Relaxed structures: R-3m NaInSe2(10-14) on F-43m InP(110)

3 cells of NaInSe2(10-14) on 4 of InP(110), with [20-2-1] along [1-10]; the film is strained by +0.4% and −1.4% in the plane and +0.6% along its normal. The learned potential PET-MAD placed the film on the substrate, for up to three pairs of terminations. DFT then relaxed up to 6 Å on each side of the interface, with the rest of the substrate held and the rest of the film rigid, and the same atoms of each slab alone.

The interface (68 In, 24 Na, 44 P and 48 Se atoms), relaxed in r2SCAN+rVV10:
184
Lattice="8.3241 0 0 0 11.772 0 0 0 57.6" pbc="T T F"
P 2.079 4.235 6.733
P 6.241 4.235 6.733
P 2.079 10.121 6.733
P 6.241 10.121 6.733
In 4.16 5.468 7.394
In 8.322 5.468 7.394
In 4.16 11.354 7.394
In 8.322 11.354 7.394
In 2.084 2.93 8.954
In 6.246 2.93 8.954
In 2.084 8.816 8.954
In 6.246 8.816 8.954
P 0.002 1.466 9.054
P 4.164 1.466 9.054
P 0.002 7.352 9.054
P 4.164 7.352 9.054
P 2.082 4.383 11.087
P 6.244 4.383 11.087
In 0.002 5.865 11.147
In 4.164 5.865 11.147
P 2.082 10.269 11.087
P 6.244 10.269 11.087
In 0.002 11.752 11.147
In 4.164 11.752 11.147
P 0 1.472 13.194
P 4.162 1.472 13.194
In 2.081 2.943 13.194
In 6.243 2.943 13.194
P 0 7.358 13.194
P 4.162 7.358 13.194
In 2.081 8.829 13.194
In 6.243 8.829 13.194
In 0 0 15.275
In 4.162 0 15.275
P 2.081 4.415 15.275
P 6.243 4.415 15.275
In 0 5.886 15.275
In 4.162 5.886 15.275
P 2.081 10.3 15.275
P 6.243 10.3 15.275
P 0 1.472 17.356
P 4.162 1.472 17.356
In 2.081 2.943 17.356
In 6.243 2.943 17.356
P 0 7.358 17.356
P 4.162 7.358 17.356
In 2.081 8.829 17.356
In 6.243 8.829 17.356
In 0 0 19.437
In 4.162 0 19.437
P 2.081 4.415 19.437
P 6.243 4.415 19.437
In 0 5.886 19.437
In 4.162 5.886 19.437
P 2.081 10.3 19.437
P 6.243 10.3 19.437
P 0 1.472 21.518
P 4.162 1.472 21.518
In 2.081 2.943 21.518
In 6.243 2.943 21.518
P 0 7.358 21.518
P 4.162 7.358 21.518
In 2.081 8.829 21.518
In 6.243 8.829 21.518
P 6.236 4.526 23.516
In 0 11.679 23.545
P 2.082 4.483 23.559
In 0.008 5.961 23.644
P 6.237 10.222 23.629
In 4.157 11.689 23.551
In 4.148 5.973 23.659
P 2.082 10.207 23.669
P 4.199 1.508 25.516
P 8.273 1.514 25.489
In 2.073 2.844 25.488
In 6.236 2.999 25.504
P 8.31 7.365 25.826
In 6.233 8.891 25.836
P 4.172 7.345 25.86
In 2.086 8.828 25.884
In 8.228 0.082 27.546
In 4.235 0.052 27.564
P 2.067 4.155 27.633
In 4.208 5.491 27.64
In 8.264 5.488 27.553
P 6.248 4.056 27.771
P 2.053 10.557 27.754
P 6.249 10.342 27.898
Se 0.183 1.233 30.072
Se 3.99 1.256 30.057
In 2.068 3.247 30.076
Na 6.276 3.178 30.43
Se 4.023 5.342 30.415
Na 6.235 7.283 30.436
In 2.115 10.938 30.384
Se 0.201 5.392 30.477
Se 4.009 9.059 30.578
Na 6.233 11.033 30.599
Se 0.159 9.064 30.714
In 2.178 7.229 30.886
Se 1.988 3.232 32.993
Na 4.266 1.302 33.206
Se 2.042 11.164 33.228
Se 6.555 3.226 33.401
In 0.105 5.217 33.376
Na 4.306 5.191 33.357
In 0.126 9.145 33.39
Na 4.288 9.148 33.415
In 0.167 1.288 33.457
Se 2.064 7.116 33.515
Se 6.522 7.16 33.506
Se 6.539 11.152 33.473
Se 0.137 1.282 36.174
Se 0.137 5.206 36.174
Se 0.137 9.13 36.174
Na 2.378 3.26 36.264
In 6.54 3.263 36.261
Na 2.378 7.184 36.264
In 6.54 7.187 36.261
Na 2.378 11.107 36.264
In 6.54 11.111 36.261
Se 4.62 1.317 36.353
Se 4.62 5.241 36.353
Se 4.62 9.165 36.353
In 4.621 1.301 39.147
Se 6.542 3.244 39.06
In 4.621 5.225 39.147
Se 6.542 7.168 39.06
In 4.621 9.149 39.147
Se 6.542 11.092 39.06
Na 0.459 1.298 39.15
Se 2.701 3.279 39.239
Na 0.459 5.221 39.15
Se 2.701 7.203 39.239
Na 0.459 9.146 39.15
Se 2.701 11.127 39.239
Se 4.622 1.282 41.946
Se 4.622 5.206 41.946
Se 4.622 9.13 41.946
In 2.702 3.263 42.033
Na 6.864 3.26 42.036
In 2.702 7.187 42.033
Na 6.864 7.184 42.036
In 2.702 11.111 42.033
Na 6.864 11.107 42.036
Se 0.782 1.317 42.125
Se 0.782 5.241 42.125
Se 0.782 9.165 42.125
Se 2.703 3.244 44.832
Se 2.703 7.168 44.832
Se 2.703 11.092 44.832
In 0.783 1.301 44.919
Na 4.945 1.298 44.922
In 0.783 5.225 44.919
Na 4.945 5.221 44.922
In 0.783 9.149 44.919
Na 4.945 9.146 44.922
Se 7.187 3.279 45.011
Se 7.187 7.203 45.011
Se 7.187 11.127 45.011
Se 0.764 1.306 47.72
Se 0.764 5.23 47.72
Se 0.764 9.154 47.72
Se 5.233 1.308 47.753
In 7.186 3.27 47.822
Se 5.233 5.232 47.753
In 7.186 7.194 47.822
Se 5.233 9.156 47.753
In 7.186 11.118 47.822
Na 2.99 3.269 47.872
Na 2.99 7.193 47.872
Na 2.99 11.117 47.872
In 5.077 1.309 50.414
In 5.077 5.233 50.414
In 5.077 9.157 50.414
Se 7.033 3.27 50.597
Se 7.033 7.194 50.597
Se 7.033 11.118 50.597
Na 1.035 1.31 50.702
Na 1.035 5.234 50.702
Na 1.035 9.158 50.702
Se 3.318 3.271 50.899
Se 3.318 7.195 50.899
Se 3.318 11.119 50.899

The strained slab of R-3m NaInSe2(10-14) alone (24 In, 24 Na and 48 Se atoms), relaxed in r2SCAN+rVV10:
96
Lattice="8.3241 0 0 0 11.772 0 0 0 34.56" pbc="T T F"
Se 3.952 1.293 6.965
Se 3.958 5.216 6.973
Se 3.964 9.14 6.979
Na 6.253 3.254 7.184
Na 6.24 7.189 7.186
Na 6.25 11.111 7.185
Se 0.243 1.304 7.291
Se 0.245 5.232 7.287
Se 0.253 9.154 7.286
In 2.201 3.258 7.467
In 2.208 7.182 7.469
In 2.206 11.105 7.468
Na 4.298 1.305 10
Na 4.301 5.225 10.003
Na 4.301 9.15 10.003
In 0.103 1.302 10.057
Se 2.058 3.261 10.129
In 0.103 5.226 10.056
Se 2.057 7.187 10.128
In 0.103 9.15 10.057
Se 2.058 11.11 10.128
Se 6.522 3.266 10.158
Se 6.524 7.191 10.157
Se 6.524 11.116 10.157
Se 0.098 1.293 12.87
Se 0.098 5.217 12.87
Se 0.098 9.141 12.87
Se 4.582 1.328 13.049
Na 2.339 3.271 12.96
In 6.501 3.274 12.957
Se 4.582 5.252 13.049
Na 2.339 7.195 12.96
In 6.501 7.198 12.957
Se 4.582 9.176 13.049
Na 2.339 11.119 12.96
In 6.501 11.122 12.957
Na 0.42 1.309 15.845
In 4.582 1.312 15.842
Se 6.503 3.255 15.755
Na 0.42 5.233 15.845
In 4.582 5.236 15.842
Se 6.503 7.179 15.755
Na 0.42 9.157 15.845
In 4.582 9.16 15.842
Se 6.503 11.103 15.755
Se 2.663 3.29 15.935
Se 2.663 7.214 15.935
Se 2.663 11.138 15.935
Se 4.584 1.293 18.641
Se 4.584 5.217 18.641
Se 4.584 9.141 18.641
In 2.663 3.274 18.728
Na 6.825 3.271 18.731
In 2.663 7.198 18.728
Na 6.825 7.195 18.731
In 2.663 11.122 18.728
Na 6.825 11.119 18.731
Se 0.743 1.328 18.82
Se 0.743 5.252 18.82
Se 0.743 9.176 18.82
Se 2.665 3.255 21.527
Se 2.665 7.179 21.527
Se 2.665 11.103 21.527
In 0.744 1.312 21.614
Na 4.906 1.309 21.617
In 0.744 5.236 21.614
Na 4.906 5.233 21.617
In 0.744 9.16 21.614
Na 4.906 9.157 21.617
Se 7.148 3.29 21.706
Se 7.148 7.214 21.706
Se 7.148 11.138 21.706
Se 0.726 1.317 24.415
Se 5.194 1.319 24.449
Se 0.726 5.241 24.415
Se 5.194 5.244 24.449
Se 0.726 9.165 24.415
Se 5.194 9.168 24.449
In 7.148 3.281 24.517
In 7.148 7.205 24.517
In 7.148 11.129 24.517
Na 2.952 3.28 24.568
Na 2.952 7.204 24.568
Na 2.952 11.128 24.568
In 5.038 1.32 27.109
In 5.038 5.244 27.109
In 5.038 9.168 27.109
Se 6.995 3.281 27.293
Se 6.995 7.205 27.293
Se 6.995 11.129 27.293
Na 0.996 1.321 27.398
Na 0.996 5.245 27.398
Na 0.996 9.169 27.398
Se 3.279 3.282 27.595
Se 3.279 7.206 27.595
Se 3.279 11.13 27.595
